Relaxed surfaces of SbCa2Na3O6 (Fddd)

Miller indices refer to the conventional cell with roughly a = 6.6 Å, b = 9.6 Å, c = 19.6 Å. A slab's termination, or an adsorbate's site, needn't be the most stable one. Unless it was free, the lattice is the bulk crystal's, which may come from another functional.

A (001) slab (4 Ca, 6 Na, 12 O and 2 Sb atoms), relaxed in r2SCAN:
24
Lattice="5.7796 0 0 -2.007 5.4199 0 0 0 23.322" pbc="T T F"
Na -0.502 1.355 7.638
Ca 1.385 4.065 7.746
O 1.62 0.122 7.809
O 3.156 2.588 7.809
O 4.079 0.176 9.185
Sb 2.388 1.355 9.161
O 0.697 2.533 9.185
Na -1.505 4.065 9.185
O 1.56 0.213 10.652
O 3.216 2.497 10.652
Ca -0.502 1.355 10.805
Na 1.385 4.065 10.94
Na -1.505 4.065 12.382
Ca 2.388 1.355 12.517
O 4.45 0.213 12.67
O 0.326 2.497 12.67
O 1.189 0.176 14.137
O 3.587 2.533 14.137
Na 1.385 4.065 14.137
Sb -0.502 1.355 14.161
O 4.51 0.122 15.513
O 0.266 2.588 15.513
Ca -1.505 4.065 15.576
Na 2.388 1.355 15.684

A (001) slab with H added as an adsorbate (4 Ca, 1 H, 6 Na, 12 O and 2 Sb atoms), relaxed in r2SCAN with the first 12 atoms held:
25
Lattice="5.7796 0 0 -2.007 5.4199 0 0 0 23.322" pbc="T T F"
Na -0.502 1.355 6.388
Ca 1.385 4.065 6.496
O 1.62 0.122 6.559
O 3.156 2.588 6.559
O 4.079 0.176 7.935
Sb 2.388 1.355 7.911
O 0.697 2.533 7.935
Na -1.505 4.065 7.935
O 1.56 0.213 9.402
O 3.216 2.497 9.402
Ca -0.502 1.355 9.555
Na 1.385 4.065 9.69
Na 4.26 4.02 11.175
Ca 2.367 1.345 11.296
O 4.435 0.182 11.402
O 0.342 2.534 11.397
O 1.206 0.083 12.879
Sb 5.255 1.267 12.859
Na 1.317 4.068 12.908
O 3.531 2.468 12.99
O 4.534 0.081 14.265
Ca 4.15 4.057 14.495
Na 2.534 0.895 14.717
O -0.029 4.422 15.852
H 0.521 4.276 16.62
